Relaxed structures: Pm-3m TmAu(111) on Fm-3m Cu(111)

1 cell of TmAu(111) on 4 of Cu(111), with [01-1] along [10-1]; the film is strained by +1.7% and +1.7% in the plane and −1.4% along its normal. The learned potential PET-MAD placed the film on the substrate, for up to three pairs of terminations. DFT then relaxed up to 6 Å on each side of the interface, with the rest of the substrate held and the rest of the film rigid, and the same atoms of each slab alone.

The interface (6 Au, 24 Cu and 6 Tm atoms), relaxed in r2SCAN+rVV10:
36
Lattice="5.0479 0 0 -2.5239 4.3716 0 0 0 38.4" pbc="T T F"
Cu 1.262 0.724 7.592
Cu 3.787 0.724 7.592
Cu 0.001 2.909 7.592
Cu 2.525 2.909 7.592
Cu 0 1.452 9.62
Cu 2.524 1.452 9.62
Cu -1.262 3.638 9.62
Cu 1.262 3.638 9.62
Cu 0.005 0.002 11.652
Cu 2.529 0.002 11.652
Cu -1.257 2.188 11.652
Cu 1.267 2.188 11.652
Cu 1.267 0.729 13.699
Cu 3.797 0.728 13.701
Cu 0.007 2.916 13.714
Cu 2.531 2.918 13.699
Cu 2.544 1.452 15.728
Cu 0.019 1.439 15.769
Cu -1.256 3.646 15.769
Cu 1.292 3.645 15.769
Cu 2.548 0.019 17.768
Cu 1.311 2.164 17.76
Cu 3.788 2.166 17.768
Cu -2.496 4.362 17.98
Au 0.035 2.902 19.872
Tm 2.562 1.444 20.382
Au -2.503 4.368 21.601
Tm 0.034 2.904 22.611
Au 2.555 1.449 23.553
Tm -2.505 4.37 24.573
Au 0.013 2.917 25.464
Tm 2.537 1.46 26.553
Au -2.514 4.368 27.683
Tm 0.009 2.911 28.611
Au 2.527 1.455 29.617
Tm -2.52 4.368 30.6

The strained slab of Pm-3m TmAu(111) alone (6 Au and 6 Tm atoms), relaxed in r2SCAN+rVV10:
12
Lattice="5.0479 0 0 -2.5239 4.3716 0 0 0 24" pbc="T T F"
Au 0.006 2.922 6.793
Tm 2.539 1.46 7.381
Au -2.504 4.37 8.503
Tm 0.021 2.913 9.485
Au 2.546 1.455 10.336
Tm -2.506 4.37 11.487
Au 0.004 2.921 12.355
Tm 2.529 1.464 13.443
Au 0.001 0.001 14.573
Tm 0 2.916 15.501
Au 2.519 1.459 16.507
Tm 5.043 0.001 17.491

The interface (6 Au, 24 Cu and 6 Tm atoms), relaxed in r2SCAN+rVV10:
36
Lattice="5.0479 0 0 -2.5239 4.3716 0 0 0 38.4" pbc="T T F"
Cu 1.262 0.724 7.66
Cu 3.787 0.724 7.66
Cu 0.001 2.909 7.66
Cu 2.525 2.909 7.66
Cu 0 1.452 9.688
Cu 2.524 1.452 9.688
Cu -1.262 3.638 9.688
Cu 1.262 3.638 9.688
Cu 0.005 0.002 11.72
Cu 2.529 0.002 11.72
Cu -1.257 2.188 11.72
Cu 1.267 2.188 11.72
Cu 2.537 2.912 13.729
Cu 1.26 0.734 13.792
Cu 3.804 0.734 13.786
Cu 0.009 2.903 13.787
Cu 2.547 1.502 15.786
Cu -1.285 3.608 15.787
Cu 1.333 3.607 15.77
Cu 0.021 1.45 16.011
Cu 0.044 4.353 17.52
Cu 1.308 2.166 18.116
Cu -2.479 4.351 18.116
Cu -1.209 2.161 18.169
Tm 0.053 4.346 19.938
Au 2.571 2.893 20.562
Tm 0.017 1.452 21.689
Au 2.533 0 22.82
Tm 2.529 2.917 23.649
Au 0.024 1.448 24.647
Tm 2.524 0.005 25.643
Au 2.521 2.921 26.901
Tm -0.002 1.462 27.707
Au 2.521 0.001 28.653
Tm 2.521 2.921 29.896
Au -0.005 1.464 30.525

The strained slab of Pm-3m TmAu(111) alone (6 Au and 6 Tm atoms), relaxed in r2SCAN+rVV10:
12
Lattice="5.0479 0 0 -2.5239 4.3716 0 0 0 24" pbc="T T F"
Tm 0.067 4.337 6.818
Au 2.584 2.884 7.648
Tm 0.064 1.424 8.703
Au 0.057 4.341 9.649
Tm 2.572 2.891 10.685
Au 0.037 1.441 11.668
Tm 0.031 4.359 12.6
Au 2.551 2.903 13.857
Tm 0.028 1.444 14.664
Au 0.027 4.354 15.61
Tm 2.552 2.903 16.853
Au 0.025 1.446 17.482
